Relaxed structures: Fm-3m HoAs(100) on Pnma YCuS2(100)

3 cells of HoAs(100) on 2 of YCuS2(100), with [011] along [010]; the film is strained by +1.9% and −3.6% in the plane and +0.5% along its normal. The learned potential PET-MAD placed the film on the substrate, for up to three pairs of terminations. DFT then relaxed up to 6 Å on each side of the interface, with the rest of the substrate held and the rest of the film rigid, and the same atoms of each slab alone.

The interface (12 As, 12 Cu, 12 Ho, 24 S and 12 Y atoms), relaxed in r2SCAN+rVV10:
72
Lattice="3.9301 0 0 0 12.4583 0 0 0 43.2" pbc="T T F"
S 2.951 4.713 6.594
S 2.951 10.943 6.594
Y 0.985 6.043 7.649
Y 0.985 12.272 7.649
Cu 2.96 3.857 8.698
Cu 2.96 10.087 8.698
S 2.947 1.51 8.801
S 2.947 7.739 8.801
Cu 0.983 2.311 9.925
S 0.985 4.642 9.911
Cu 0.983 8.54 9.925
S 0.985 10.871 9.911
Y 2.949 6.207 11.134
Y 2.949 12.437 11.134
S 0.983 1.491 12.067
S 0.983 7.721 12.067
S 2.948 4.606 13.297
S 2.948 10.835 13.297
Y 0.983 3.086 14.238
Y 0.983 9.316 14.238
Cu 2.948 5.463 15.413
Cu 2.948 11.692 15.413
S 2.948 1.57 15.518
S 2.948 7.799 15.518
S 0.983 4.659 16.545
S 0.983 10.888 16.545
Cu 0.983 0.766 16.649
Cu 0.983 6.995 16.649
Y 2.948 3.143 17.825
Y 2.948 9.372 17.825
S 0.983 1.623 18.765
S 0.983 7.852 18.765
S 2.948 4.738 19.996
S 2.948 10.967 19.996
Y 0.982 0.063 20.926
Y 0.983 6.229 20.939
S 2.948 7.79 22.087
Cu 2.947 10.151 22.09
S 2.947 1.573 22.23
Cu 2.939 3.933 22.169
Cu 0.982 8.664 22.935
Cu 0.979 2.466 23.226
S 0.982 10.969 23.186
S 0.985 4.816 23.43
Y 2.951 6.549 24.616
Y 2.948 12.338 24.575
S 0.986 8.202 25.137
S 0.983 1.457 25.293
As 2.949 11.1 27.518
As 2.95 6.787 27.735
Ho 0.984 8.947 27.698
Ho 0.984 0.765 27.86
As 2.95 2.811 27.921
Ho 0.985 4.761 28.029
As 0.985 8.989 30.627
Ho 2.95 11.057 30.62
As 0.985 0.651 30.725
Ho 2.95 2.735 30.734
Ho 2.95 6.918 30.671
As 0.985 4.843 30.779
Ho 0.985 0.674 33.593
As 2.95 2.751 33.562
Ho 0.985 4.827 33.593
As 2.95 6.904 33.562
Ho 0.985 8.98 33.593
As 2.95 11.057 33.562
Ho 2.949 2.753 36.397
Ho 2.949 6.905 36.397
Ho 2.949 11.058 36.397
As 0.986 0.676 36.547
As 0.986 4.828 36.547
As 0.986 8.981 36.547

The strained slab of Fm-3m HoAs(100) alone (12 As and 12 Ho atoms), relaxed in r2SCAN+rVV10:
24
Lattice="3.9301 0 0 0 12.4583 0 0 0 22.4" pbc="T T F"
As 2.951 2.798 6.818
As 2.951 6.951 6.818
As 2.951 11.104 6.818
Ho 0.986 0.722 6.987
Ho 0.986 4.875 6.987
Ho 0.986 9.028 6.987
Ho 2.951 2.797 9.75
Ho 2.952 6.95 9.749
Ho 2.951 11.102 9.749
As 0.986 0.721 9.793
As 0.986 4.873 9.793
As 0.986 9.026 9.793
As 2.953 2.795 12.641
As 2.953 6.948 12.641
As 2.953 11.101 12.641
Ho 0.988 0.718 12.671
Ho 0.988 4.871 12.671
Ho 0.988 9.024 12.671
Ho 2.952 2.797 15.476
Ho 2.952 6.95 15.476
Ho 2.952 11.102 15.476
As 0.989 0.72 15.625
As 0.989 4.872 15.625
As 0.989 9.025 15.625
